Relaxed surfaces of La6Sn3O2 (I4/mmm)

Miller indices refer to the conventional cell with roughly a = 4.9 Å, c = 26.6 Å. A slab's termination, or an adsorbate's site, needn't be the most stable one. Unless it was free, the lattice is the bulk crystal's, which may come from another functional.

A (001) slab (6 La, 2 O and 3 Sn atoms), relaxed in r2SCAN+rVV10:
11
Lattice="4.9025 0 0 0 4.9025 0 0 0 25.9835" pbc="T T F"
La 0 0 7.895
Sn 2.451 2.451 8.315
O 0 0 10.199
La 2.451 0 10.83
La 0 2.451 10.83
Sn 2.451 2.451 12.992
La 2.451 0 15.153
La 0 2.451 15.153
O 0 0 15.784
Sn 2.451 2.451 17.669
La 0 0 18.089

A (101) slab (18 La, 6 O and 9 Sn atoms), relaxed in r2SCAN+rVV10:
33
Lattice="4.9025 0 0 -2.4513 13.4386 0 0 0 29.3129" pbc="T T F"
La 0 2.676 7.864
O 2.451 3.177 8.101
La 2.451 5.454 8.797
La 0 10.884 9.181
Sn 2.451 8.699 9.282
Sn 2.451 13.33 9.472
La 2.451 1.907 10.287
Sn 0 4.463 10.727
La 0 7.887 11.454
O 0 10.381 11.598
La 2.451 10.954 11.769
La 0 1.609 12.649
O 2.451 2.163 12.767
La 2.451 4.55 13.245
Sn 2.451 7.994 13.865
La 0 10.467 14.214
Sn 2.451 12.544 14.656
La 2.451 1.183 15.098
Sn 0 3.656 15.448
La 0 7.1 16.068
O 0 9.487 16.546
La 2.451 10.041 16.663
La 0 0.696 17.544
O 2.451 1.269 17.715
La 2.451 3.763 17.858
Sn 2.451 7.187 18.585
La 0 9.744 19.026
Sn 2.451 11.759 19.841
Sn 0 2.951 20.031
La 2.451 0.766 20.132
La 0 6.196 20.516
O 0 8.473 21.212
La 2.451 8.975 21.449

A (114) slab (24 La, 8 O and 12 Sn atoms), relaxed in r2SCAN+rVV10:
44
Lattice="6.9332 0 0 3.4666 14.9217 0 0 0 28.4398" pbc="T T F"
O 6.933 14.183 8.329
Sn 6.933 0.926 8.995
La 3.467 1.37 9.143
La 5.169 12.995 9.065
La 8.698 12.995 9.065
Sn 6.933 10.146 9.393
La 5.243 7.447 10.162
La 8.624 7.447 10.162
La 6.933 3.792 10.559
Sn 3.467 4.488 10.555
O 3.467 12.516 10.875
O 6.933 6.198 11.356
Sn 6.933 14.187 11.841
La 5.214 11.192 12.096
La 8.652 11.192 12.096
La 3.467 14.644 12.105
Sn 3.467 8.497 12.565
La 1.733 5.822 13.276
La 5.2 5.822 13.276
La 3.467 2.349 13.352
Sn 6.933 2.806 13.621
O 6.933 10.874 13.908
O 3.467 4.473 14.532
Sn 3.467 12.541 14.819
La 6.933 12.998 15.088
La 5.2 9.525 15.163
La 8.667 9.525 15.163
Sn 6.933 6.85 15.875
La 6.933 0.703 16.334
La 1.748 4.155 16.344
La 5.185 4.155 16.344
Sn 3.467 1.16 16.599
O 3.467 9.149 17.084
O 6.933 2.831 17.565
Sn 6.933 10.859 17.885
La 3.467 11.555 17.881
La 5.157 7.9 18.278
La 8.709 7.9 18.278
Sn 3.467 5.201 19.047
La 6.933 13.977 19.297
La 1.702 2.352 19.374
La 5.231 2.352 19.374
Sn 3.467 14.421 19.445
O 3.467 1.163 20.111

A (110) slab (18 La, 6 O and 9 Sn atoms), relaxed in r2SCAN+rVV10:
33
Lattice="6.9332 0 0 -3.4666 13.2132 0 0 0 26.0398" pbc="T T F"
La 1.747 2.451 8.072
La -1.719 10.762 8.072
Sn 0.179 0 9.273
O 3.313 2.831 9.611
Sn 0.087 4.682 9.64
Sn 3.554 8.531 9.64
O -0.153 10.382 9.611
La 3.544 5.245 9.882
La 0.078 7.968 9.882
La 5.194 2.13 11.031
La 1.727 11.083 11.031
La 1.685 2.083 11.397
La -1.781 11.13 11.397
Sn 3.62 0 13.02
O -0.122 2.654 13.02
Sn 3.463 4.591 13.02
La -0.071 5.094 13.02
La 3.395 8.119 13.02
Sn -0.004 8.622 13.02
O 3.345 10.559 13.02
La 1.685 2.083 14.643
La -1.781 11.13 14.643
La 5.194 2.13 15.009
La 1.727 11.083 15.009
La 3.544 5.245 16.158
La 0.078 7.968 16.158
O 3.313 2.831 16.429
Sn 0.087 4.682 16.4
Sn 3.554 8.531 16.4
O -0.153 10.382 16.429
Sn 0.179 0 16.767
La 1.747 2.451 17.968
La -1.719 10.762 17.968

A (215) slab (36 La, 12 O and 18 Sn atoms), relaxed in r2SCAN+rVV10 with the first 28 atoms held:
66
Lattice="10.9624 0 0 -5.4812 14.305 0 0 0 29.7394" pbc="T T F"
Sn 6.577 9.347 12.071
La 5.481 2.205 12.66
La 2.192 13.308 12.801
La -1.096 10.238 12.888
La 1.096 7.036 13.029
Sn 5.481 14.199 13.618
La 8.77 2.625 13.672
O -1.096 7.994 13.819
O 3.289 2.087 13.895
Sn 6.577 5.041 13.857
La 4.385 7.456 14.042
Sn 2.192 10.187 14.096
La 1.096 3.045 14.685
La -2.192 14.148 14.826
La 5.481 11.078 14.913
La 7.674 7.876 15.055
Sn 6.577 0.734 15.643
La 4.385 3.465 15.697
O 5.481 8.834 15.844
O -1.096 2.927 15.921
Sn 2.192 5.881 15.882
La 0 8.296 16.067
Sn -2.192 11.027 16.121
La 7.674 3.885 16.71
La 9.866 0.684 16.851
La 1.096 11.918 16.938
La 3.289 8.716 17.08
Sn 2.192 1.574 17.669
O -0.284 13.837 8.333
La 3.137 0.415 8.663
La 0.233 11.731 9.087
Sn 4.264 3.349 9.54
La 6.584 0.914 9.603
Sn 3.274 12.586 9.735
La 1.945 5.819 9.939
O 1.188 0.36 10.007
Sn 0.214 8.624 10.243
La 9.993 1.213 10.605
La 5.359 6.02 11.026
La -4.459 12.502 11.011
La 3.289 9.522 11.098
O 3.326 6.97 11.629
Sn -1.122 13.401 11.63
La 2.225 1.871 11.711
Sn -0.092 4.199 11.687
O 7.697 1.286 11.796
La -2.094 6.775 11.918
La -0.098 4.146 17.821
O 1.073 9.635 17.943
La 6.545 9.05 18.029
O 5.444 3.951 18.11
Sn -2.101 6.722 18.052
Sn 4.41 11.825 18.109
La 5.481 1.399 18.641
La 3.411 4.901 18.714
La -3.215 12.724 18.728
La -1.223 9.708 19.135
Sn 8.555 2.297 19.497
O -3.38 10.561 19.732
La 6.825 5.102 19.801
Sn 0.015 12.641 20.005
La 2.186 10.007 20.137
Sn 4.506 7.572 20.2
La 3.056 13.495 20.652
La 5.633 10.506 21.077
O 3.573 11.389 21.407

A (217) slab (36 La, 12 O and 18 Sn atoms), relaxed in r2SCAN+rVV10:
66
Lattice="10.9624 0 0 1.0962 15.2798 0 0 0 28.0528" pbc="T T F"
O 0.811 1.407 8.373
La 9.682 2.285 8.575
Sn 10.81 5.363 9.023
La 8.52 7.904 9.093
Sn 6.847 10.639 9.083
La 2.187 2.996 9.399
La 2.408 14.744 9.407
O 7.781 2.498 9.944
La 9.788 11.64 9.876
Sn 4.365 0.442 9.968
La 0.931 8.314 10.042
La 5.605 3.452 10.349
O 9.886 9.316 10.686
Sn 2.073 11.576 10.701
La 4.548 9.164 10.8
Sn 6.512 6.534 11.064
La 7.604 0.547 11.263
La 8.814 4.248 11.435
La 5.634 12.706 11.382
O 3.321 3.732 11.495
Sn 10.976 1.512 11.744
La 7.699 9.425 12.14
La 1.118 4.743 12.214
O 5.47 10.525 12.621
Sn 8.776 12.724 12.719
La 3.269 1.606 12.844
Sn 2.284 7.71 12.824
La 10.949 10.01 13.044
La 4.4 5.286 13.165
La 1.048 13.754 13.252
O 9.891 4.841 13.541
Sn 6.549 2.633 13.558
La 3.326 10.653 13.788
La 7.637 5.863 14.265
O 1.071 11.675 14.512
Sn 4.413 13.883 14.495
La 9.914 2.763 14.801
La 6.562 11.23 14.888
La 10.976 6.506 15.009
Sn 8.679 8.806 15.229
La 7.693 14.91 15.209
Sn 2.186 3.792 15.334
O 5.492 5.991 15.432
La 9.844 11.774 15.839
La 3.263 7.091 15.912
Sn 10.949 15.004 16.309
La 2.148 12.268 16.617
O 7.641 12.784 16.558
La 5.329 3.81 16.671
La 2.262 0.689 16.79
Sn 4.451 9.982 16.989
La 6.414 7.352 17.253
Sn 8.89 4.94 17.352
O 1.077 7.2 17.367
La 5.357 13.065 17.704
La 10.031 8.202 18.011
Sn 5.501 0.795 18.085
O 3.181 14.018 18.109
La 1.174 4.876 18.177
La 8.554 1.772 18.646
La 8.775 13.521 18.654
Sn 4.116 5.877 18.97
La 2.443 8.612 18.96
Sn 11.115 11.153 19.029
La 1.281 14.231 19.478
O 10.151 15.11 19.68

A (213) slab (30 La, 10 O and 15 Sn atoms), relaxed in r2SCAN+rVV10:
55
Lattice="10.9624 0 0 -1.0962 13.6163 0 0 0 26.1534" pbc="T T F"
Sn 9.87 9.02 8.118
La 7.351 11.087 8.326
La 0.798 2.702 8.361
Sn 6.84 0.473 8.586
O 1.967 11.078 8.856
La 10.039 6.007 9.078
La 2.131 8.895 9.191
La -0.135 11.887 9.214
O 10.006 3.554 9.311
La 4.611 2.787 9.435
Sn 2.284 5.373 9.787
Sn 5.395 9.499 10.217
La 3.417 12.276 10.156
La 7.899 3.006 10.306
O 8.641 11.658 10.4
Sn 2.198 1.027 10.688
La 5.509 6.296 10.908
O 5.56 3.811 11.315
La 8.791 9.364 11.287
La 6.598 12.599 11.354
La 0.092 3.371 11.69
Sn 8.777 5.997 11.991
Sn 1.031 10.217 12.152
O 4.32 12.321 12.535
La 9.856 12.885 12.533
La 3.324 3.589 12.673
La 1.193 6.801 12.896
Sn 8.77 1.589 13.077
La 4.288 9.993 13.257
La 2.158 13.205 13.481
La 6.588 3.909 13.62
O 1.161 4.472 13.619
Sn 4.45 6.577 14.002
Sn 7.666 10.797 14.163
La 5.389 13.423 14.464
La 9.845 4.195 14.799
O -0.079 12.983 14.839
La 7.652 7.429 14.866
La -0.028 10.498 15.245
Sn 4.38 2.15 15.465
La 9.641 0.172 15.847
O 7.802 5.136 15.753
Sn 0.087 7.295 15.936
La 2.064 4.517 15.997
Sn 3.197 11.42 16.367
La 1.966 0.39 16.718
O 6.438 13.24 16.842
La 5.616 4.907 16.94
La 3.35 7.898 16.963
La 6.405 10.787 17.076
O 3.514 5.715 17.297
Sn 10.7 2.704 17.568
La 5.779 0.476 17.792
La 9.093 5.706 17.827
Sn 6.574 7.773 18.035

A (316) slab (48 La, 16 O and 24 Sn atoms), relaxed in r2SCAN+rVV10 with the first 44 atoms held:
88
Lattice="15.3191 0 0 6.2758 14.1761 0 0 0 29.9049" pbc="T T F"
O 19.254 10.126 12.207
La 7.72 5.059 12.504
La 14.437 1.238 12.745
La 17.574 8.326 12.745
Sn 11.298 11.953 12.673
Sn 11.397 0.041 12.759
Sn 2.452 2.305 12.844
La 11.495 5.932 12.773
La 14.633 13.02 12.773
La 6.03 9.199 13.014
O 9.816 4.132 13.311
O 16.9 6.082 13.669
La 5.367 1.015 13.966
Sn 8.945 7.908 14.136
La 9.141 1.887 14.235
La 15.221 4.282 14.207
La 12.279 8.975 14.235
Sn 15.319 10.173 14.221
La 18.359 11.37 14.207
Sn 6.375 12.437 14.307
La 3.676 5.154 14.476
O 7.462 0.087 14.773
O 14.547 2.037 15.132
La 9.289 11.147 15.429
Sn 6.591 3.864 15.598
La 12.868 0.238 15.67
La 9.926 4.931 15.698
Sn 12.966 6.128 15.684
La 16.006 7.326 15.67
La 13.064 12.019 15.698
Sn 4.021 8.393 15.769
La 1.323 1.11 15.938
O 11.385 10.219 16.235
O 18.469 12.169 16.594
La 6.936 7.102 16.891
Sn 10.612 2.084 17.146
La 13.652 3.281 17.132
La 16.79 10.369 17.132
Sn 10.514 13.996 17.06
La 7.573 0.886 17.16
Sn 16.987 4.348 17.232
La 10.71 7.974 17.16
La 5.245 11.241 17.401
O 9.031 6.175 17.698
O 4.618 7.705 8.312
La 3.068 6.059 8.436
La 6.775 7.323 8.981
O 2.433 3.921 9.461
Sn 16.057 8.017 9.553
La 12.929 6.706 9.754
La 19.165 9.32 9.814
La 16.136 2.16 9.853
Sn 9.7 6.047 9.963
Sn 7.071 10.341 10.07
La 4.469 3.217 10.498
O 0.146 0.077 10.823
La 10.451 2.901 11.135
Sn 13.681 3.919 11.054
La 20.129 12.446 11.245
La 9.961 9.097 11.274
La 13.96 9.769 11.305
La 16.674 5.304 11.359
Sn 4.726 6.342 11.439
Sn 7.33 1.898 11.454
O 12.335 8.143 11.675
La 8.334 13.129 11.721
La 4.631 3.172 18.184
O 15.95 8.158 18.23
Sn 14.679 0.226 18.451
Sn 8.24 9.959 18.466
La 11.611 10.997 18.546
La 14.325 6.532 18.6
La 18.324 7.204 18.631
La 8.156 3.855 18.66
La 17.833 13.4 18.77
Sn 14.604 12.381 18.851
O 6.544 2.047 19.081
La 8.496 13.084 19.407
Sn 5.895 5.96 19.835
Sn 18.585 10.254 19.942
La 9.12 6.981 20.091
La 12.149 14.141 20.052
La 15.356 9.595 20.151
Sn 12.227 8.283 20.352
O 10.533 12.38 20.444
La 6.19 8.978 20.924
La 9.898 10.242 21.469
O 8.348 8.595 21.593

A (219) slab (36 La, 12 O and 18 Sn atoms), relaxed in r2SCAN+rVV10:
66
Lattice="10.9624 0 0 -3.2887 16.4903 0 0 0 26.4889" pbc="T T F"
Sn 4.677 15.679 8.08
O 9.538 6.376 8.395
La 6.311 12.881 8.377
La 7.454 7.255 8.452
Sn 8.596 10.332 8.603
La 10.944 0.089 8.746
La -0.029 8.042 9.253
La -1.248 13.325 9.296
Sn 3.223 0.089 9.637
La 9.973 4.592 9.707
O 5.566 7.609 9.828
O 7.694 14.424 9.806
La 2.347 14.283 9.943
Sn 2.134 5.523 10.089
La 3.387 8.58 10.135
La 6.646 1.335 10.17
Sn 4.306 11.711 10.455
La 6.61 9.496 11.128
La 5.504 14.711 11.239
La 5.409 5.778 11.294
O 1.108 8.977 11.259
Sn 9.864 1.566 11.388
O 3.293 15.911 11.579
La 2.248 2.609 11.76
Sn 8.745 6.837 11.766
La -1.106 10.039 11.888
Sn 0.084 13.059 12.127
La -2.191 15.389 12.074
La 2.197 10.722 12.712
La 1.089 7.03 12.847
La 1.135 16.076 12.784
Sn 5.518 2.903 13.087
O 7.682 10.332 13.153
O 2.184 0.724 13.335
Sn 4.349 8.154 13.402
La 8.777 4.027 13.642
La 5.442 11.471 13.704
La 7.669 0.334 13.777
La -2.194 12.158 14.415
Sn 6.493 14.488 14.362
La 0.009 1.018 14.6
Sn 1.121 4.22 14.722
La 7.618 8.447 14.728
O 3.285 11.636 14.909
Sn 0.003 9.49 15.101
O 8.758 2.08 15.23
La 4.457 5.279 15.195
La 1.074 12.836 15.25
La 3.256 1.56 15.361
Sn 2.272 15.836 16.034
La 3.22 9.721 16.319
La 6.479 2.477 16.354
Sn 7.732 5.534 16.4
La 4.23 13.264 16.546
O 4.3 3.448 16.661
O -1.116 13.123 16.683
La -0.107 6.465 16.782
Sn 6.643 10.967 16.852
La 9.895 3.014 17.236
La 7.825 14.222 17.192
La -1.077 10.968 17.743
Sn 1.27 0.725 17.886
La 2.412 3.802 18.037
O 0.328 4.681 18.094
La 0.267 14.666 18.112
Sn 1.9 11.868 18.409

A (115) slab (48 La, 16 O and 24 Sn atoms), relaxed in r2SCAN+rVV10:
88
Lattice="6.9332 0 0 3.4666 31.6036 0 0 0 28.5746" pbc="T T F"
O 6.933 13.382 8.321
La 1.77 12.13 8.925
La 5.164 12.13 8.925
Sn 6.933 9.294 8.967
Sn 3.467 14.973 9.141
La 6.933 15.398 9.343
La 1.705 6.538 9.469
La 5.228 6.538 9.469
La 6.933 3 9.559
Sn 3.467 3.619 9.574
O 3.467 28.1 9.786
La 5.244 26.861 10.399
La 8.623 26.861 10.399
Sn 3.467 24.046 10.501
O 6.933 5.085 10.555
Sn 6.933 29.736 10.621
O 3.467 11.473 10.69
La 3.467 30.079 10.883
La 3.467 17.644 11.013
La 5.162 21.302 10.969
La 8.704 21.302 10.969
Sn 6.933 18.33 11.074
La 1.715 10.039 11.773
La 5.218 10.039 11.773
Sn 6.933 13.035 11.813
La 3.467 1.14 12.018
Sn 3.467 7.324 11.985
O 3.467 19.948 12.037
La 3.467 13.46 12.123
O 6.933 26.255 12.203
Sn 6.933 1.568 12.402
La 1.742 4.598 12.433
La 5.191 4.598 12.433
La 5.181 24.852 13.308
La 8.686 24.852 13.308
Sn 3.467 27.808 13.304
O 3.467 3.117 13.522
O 6.933 9.538 13.548
Sn 6.933 22.119 13.453
La 6.933 15.921 13.641
La 6.933 28.302 13.55
La 5.203 19.381 13.914
La 8.664 19.381 13.914
Sn 3.467 16.351 13.96
Sn 3.467 11.091 14.615
La 1.731 8.061 14.661
La 5.203 8.061 14.661
La 6.933 11.521 14.933
O 6.933 17.905 15.027
La 3.467 30.744 15.024
Sn 6.933 5.324 15.121
O 3.467 24.326 15.053
La 1.753 2.59 15.267
La 5.181 2.59 15.267
Sn 6.933 31.238 15.271
La 5.191 22.844 16.142
La 8.676 22.844 16.142
Sn 6.933 25.874 16.172
O 6.933 1.187 16.371
O 3.467 7.494 16.538
La 3.467 13.982 16.452
Sn 3.467 20.118 16.589
La 3.467 26.302 16.556
Sn 6.933 14.407 16.762
La 5.218 17.403 16.802
La 8.648 17.403 16.802
Sn 6.933 9.112 17.501
La 1.771 6.14 17.605
La 5.162 6.14 17.605
La 3.467 9.798 17.562
La 6.933 28.967 17.691
O 3.467 15.969 17.885
O 6.933 22.357 18.019
Sn 3.467 29.309 17.953
Sn 3.467 3.396 18.073
La 1.689 0.581 18.176
La 5.244 0.581 18.176
O 6.933 30.946 18.788
Sn 3.467 23.823 19
La 6.933 24.442 19.016
La 5.228 20.904 19.105
La 8.638 20.904 19.105
La 6.933 12.044 19.232
Sn 3.467 12.469 19.433
La 1.77 15.312 19.649
La 5.164 15.312 19.649
Sn 6.933 18.149 19.608
O 6.933 14.06 20.253

A (118) slab (30 La, 10 O and 15 Sn atoms), relaxed in r2SCAN+rVV10:
55
Lattice="6.9332 0 0 3.4666 19.1538 0 0 0 27.9111" pbc="T T F"
La 6.933 5.451 8.174
Sn 3.467 6.04 8.27
La 1.72 8.969 8.815
La 5.214 8.969 8.815
Sn 6.933 11.724 9.025
O 6.933 15.815 9.216
O 6.933 7.331 9.543
La 5.154 14.482 9.541
La 8.713 14.482 9.541
La 3.467 3.194 10.283
Sn 3.467 17.216 10.396
Sn 6.933 3.499 10.65
La 6.933 17.512 10.725
O 3.467 13.487 11.173
La 1.749 6.455 11.277
La 5.184 6.455 11.277
Sn 3.467 9.218 11.457
La 5.222 11.892 11.946
La 8.644 11.892 11.946
O 3.467 4.725 11.979
La 6.933 0.604 12.486
Sn 6.933 14.766 12.58
Sn 3.467 0.96 12.908
La 3.467 15.166 12.961
O 6.933 10.995 13.53
La 1.733 3.871 13.636
La 5.2 3.871 13.636
Sn 6.933 6.605 13.956
La 1.733 9.34 14.275
La 5.2 9.34 14.275
O 6.933 2.216 14.381
Sn 3.467 12.251 15.003
La 6.933 17.199 14.951
Sn 3.467 17.599 15.331
La 6.933 12.607 15.425
O 3.467 8.486 15.932
La 1.711 1.319 15.965
La 5.222 1.319 15.965
Sn 3.467 3.993 16.455
La 1.749 6.755 16.634
La 5.184 6.755 16.634
O 6.933 18.878 16.738
La 3.467 14.852 17.186
Sn 6.933 9.712 17.261
Sn 6.933 15.149 17.515
La 3.467 10.017 17.628
O 6.933 5.879 18.368
La 5.246 17.883 18.37
La 8.62 17.883 18.37
O 3.467 16.55 18.695
Sn 6.933 1.487 18.886
La 1.72 4.241 19.096
La 5.214 4.241 19.096
Sn 3.467 7.171 19.641
La 6.933 7.76 19.737

A (2 1 11) slab (42 La, 14 O and 21 Sn atoms), relaxed in r2SCAN+rVV10:
77
Lattice="10.9624 0 0 3.2887 17.8885 0 0 0 28.4031" pbc="T T F"
Sn 3.557 1.954 8.06
La 6.531 2.982 8.646
La 8.496 17.098 8.577
Sn 10.796 14.619 9.124
La 9.653 11.532 9.246
O 11.745 10.683 9.274
Sn 9.8 3.118 9.541
La 11.906 17.646 9.536
O 6.603 0.886 9.861
La 2.244 4.286 9.98
La 13.13 12.415 9.997
La 1.204 0.773 10.061
O 7.765 12.006 10.591
La 12.182 9.011 10.739
La 5.589 12.981 10.819
Sn 6.475 16.116 10.756
Sn 4.327 9.969 11.06
La 4.378 1.282 11.23
Sn 5.498 4.626 11.17
O 2.156 2.525 11.512
La 8.793 5.715 11.544
La 8.809 14.007 11.69
O 3.294 13.506 11.926
La 7.719 2.088 12.038
La 7.622 10.323 12.232
Sn 13.233 17.654 12.411
La 12.044 14.632 12.457
Sn 12.044 6.163 12.619
Sn 10.942 11.425 12.588
La 10.992 2.837 12.801
La 4.436 7.264 13.009
O 8.805 4.089 13.196
La 4.394 15.391 13.161
La 3.269 3.607 13.589
La 3.275 11.737 13.68
O 9.888 15.025 13.657
La 7.658 16.181 14.022
Sn 6.552 12.882 14.103
Sn 5.481 1.325 14.202
Sn 7.699 7.656 14.3
La 6.593 4.357 14.381
O 4.363 5.513 14.746
La 10.976 8.801 14.723
La 10.982 16.932 14.814
La 9.857 5.148 15.242
O 5.446 16.449 15.207
La 9.815 13.274 15.394
La 3.259 17.701 15.602
Sn 3.309 9.113 15.815
Sn 13.169 14.375 15.784
La 2.207 5.906 15.946
Sn 1.019 2.884 15.992
La 6.629 10.215 16.171
La 3.243 0.562 16.365
O 10.957 7.032 16.477
La 5.443 6.532 16.713
O 8.806 0.125 16.891
La 5.458 14.823 16.859
La 6.584 1.367 17.174
Sn 8.753 15.912 17.233
Sn 9.924 10.569 17.343
Sn 7.776 4.422 17.647
La 8.662 7.558 17.584
La 13.031 11.527 17.664
O 6.486 8.532 17.812
La 9.758 1.877 18.343
La 12.083 8.123 18.407
La 12.007 16.252 18.423
O 4.359 1.764 18.542
La 2.345 2.892 18.867
Sn 4.451 17.42 18.862
O 2.506 9.855 19.129
La 4.598 9.006 19.157
Sn 3.455 5.919 19.279
La 5.755 3.44 19.826
La 7.72 17.556 19.757
Sn 7.406 0.695 20.343
